Relaxed surfaces of CuAsTe (Pnma)

Miller indices refer to the conventional cell with roughly a = 12.3 Å, b = 4.2 Å, c = 5.7 Å. A slab's termination, or an adsorbate's site, needn't be the most stable one. Unless it was free, the lattice is the bulk crystal's, which may come from another functional.

A (011) slab (12 As, 12 Cu and 12 Te atoms), relaxed in RPBE with the first 12 atoms held:
36
Lattice="7.2693 0 0 0 12.5717 0 0 0 22.1924" pbc="T T F"
Cu 4.568 2.048 10.605
Cu 0.934 4.238 10.605
As 4.639 6.494 10.658
Te 1.068 8.354 10.704
Te 4.703 10.503 10.704
As 1.005 12.364 10.658
As 5.826 0.208 11.535
Te 2.128 2.068 11.488
Te 5.763 4.218 11.488
As 2.191 6.078 11.535
Cu 5.897 8.334 11.587
Cu 2.262 10.524 11.587
Te 3.552 8.384 7.111
Te 7.186 10.474 7.111
As 7.006 6.539 7.187
As 3.372 12.319 7.187
Cu 7.079 2.033 7.647
Cu 3.444 4.253 7.647
Te 4.567 1.992 7.983
Te 0.933 4.294 7.983
As 1.085 0.075 8.058
As 4.72 6.21 8.058
Cu 1.105 8.333 8.069
Cu 4.74 10.525 8.069
Cu 2.091 2.047 14.124
Cu 5.726 4.239 14.124
As 2.111 6.361 14.135
As 5.746 12.496 14.135
Te 5.898 8.277 14.209
Te 2.264 10.58 14.209
Cu 3.387 8.318 14.546
Cu 7.021 10.539 14.546
As 3.459 0.253 15.005
As 7.094 6.033 15.005
Te 6.914 2.098 15.082
Te 3.279 4.188 15.082

A (011) slab with H added as an adsorbate (12 As, 12 Cu, 1 H and 12 Te atoms), relaxed in RPBE with the first 24 atoms held:
37
Lattice="7.2693 0 0 0 12.5717 0 0 0 22.1924" pbc="T T F"
As 7.006 6.539 5.937
Te 3.552 8.384 5.861
Te 7.186 10.474 5.861
As 3.372 12.319 5.937
Cu 7.079 2.033 6.397
Cu 3.444 4.253 6.397
Te 4.567 1.992 6.733
Te 0.933 4.294 6.733
As 1.085 0.075 6.808
As 4.72 6.21 6.808
Cu 1.105 8.333 6.819
Cu 4.74 10.525 6.819
Cu 4.568 2.048 9.355
Cu 0.934 4.238 9.355
As 4.639 6.494 9.408
As 1.005 12.364 9.408
Te 1.068 8.354 9.454
Te 4.703 10.503 9.454
Te 2.128 2.068 10.238
Te 5.763 4.218 10.238
As 5.826 0.208 10.285
As 2.191 6.078 10.285
Cu 5.897 8.334 10.337
Cu 2.262 10.524 10.337
As 2.293 6.404 12.829
Cu 2.143 2.068 12.875
Cu 5.714 4.131 12.871
As 5.776 12.524 12.89
Te 5.93 8.408 12.978
Te 2.308 10.655 12.963
Cu 3.432 8.412 13.318
Cu 7.088 10.621 13.36
As 7.115 6.039 13.484
As 3.518 0.298 13.805
Te 6.972 2.092 13.858
Te 3.312 4.213 13.875
H 0.158 6.282 14.974

A (011) slab with H added as an adsorbate (12 As, 12 Cu, 1 H and 12 Te atoms), relaxed in RPBE with the first 24 atoms held:
37
Lattice="7.2693 0 0 0 12.5717 0 0 0 22.1924" pbc="T T F"
As 7.006 6.539 5.937
Te 3.552 8.384 5.861
Te 7.186 10.474 5.861
As 3.372 12.319 5.937
Cu 7.079 2.033 6.397
Cu 3.444 4.253 6.397
Te 4.567 1.992 6.733
Te 0.933 4.294 6.733
As 1.085 0.075 6.808
As 4.72 6.21 6.808
Cu 1.105 8.333 6.819
Cu 4.74 10.525 6.819
Cu 4.568 2.048 9.355
Cu 0.934 4.238 9.355
As 4.639 6.494 9.408
As 1.005 12.364 9.408
Te 1.068 8.354 9.454
Te 4.703 10.503 9.454
Te 2.128 2.068 10.238
Te 5.763 4.218 10.238
As 5.826 0.208 10.285
As 2.191 6.078 10.285
Cu 5.897 8.334 10.337
Cu 2.262 10.524 10.337
Cu 1.831 2.404 12.766
As 5.951 12.394 12.845
H 3.076 0.956 12.949
Cu 5.756 4.199 12.875
As 2.14 6.348 12.894
Te 5.955 8.197 12.966
Te 2.355 10.458 12.97
Cu 7.129 10.413 13.329
Cu 3.466 8.238 13.352
As 7.143 5.969 13.783
Te 6.86 2.049 13.947
Te 3.308 4.206 13.859
As 3.719 12.532 13.994

A (011) slab with O2H added as an adsorbate (12 As, 12 Cu, 1 H, 2 O and 12 Te atoms), relaxed in RPBE with the first 24 atoms held:
39
Lattice="7.2693 0 0 0 12.5717 0 0 0 22.1924" pbc="T T F"
As 7.006 6.539 5.937
Te 3.552 8.384 5.861
Te 7.186 10.474 5.861
As 3.372 12.319 5.937
Cu 7.079 2.033 6.397
Cu 3.444 4.253 6.397
Te 4.567 1.992 6.733
Te 0.933 4.294 6.733
As 1.085 0.075 6.808
As 4.72 6.21 6.808
Cu 1.105 8.333 6.819
Cu 4.74 10.525 6.819
Cu 4.568 2.048 9.355
Cu 0.934 4.238 9.355
As 4.639 6.494 9.408
As 1.005 12.364 9.408
Te 1.068 8.354 9.454
Te 4.703 10.503 9.454
Te 2.128 2.068 10.238
Te 5.763 4.218 10.238
As 5.826 0.208 10.285
As 2.191 6.078 10.285
Cu 5.897 8.334 10.337
Cu 2.262 10.524 10.337
As 5.89 12.458 12.834
Cu 2.033 2.167 12.856
Cu 5.741 4.214 12.877
As 2.122 6.338 12.889
Te 5.918 8.206 12.956
Te 2.274 10.462 12.987
Cu 7.042 10.453 13.309
Cu 3.429 8.245 13.357
As 3.416 0.288 13.501
As 7.125 5.99 13.788
Te 6.911 2.075 13.884
Te 3.302 4.195 13.865
O 3.571 0.373 15.353
O 4.413 11.873 15.938
H 5.143 12.423 16.288
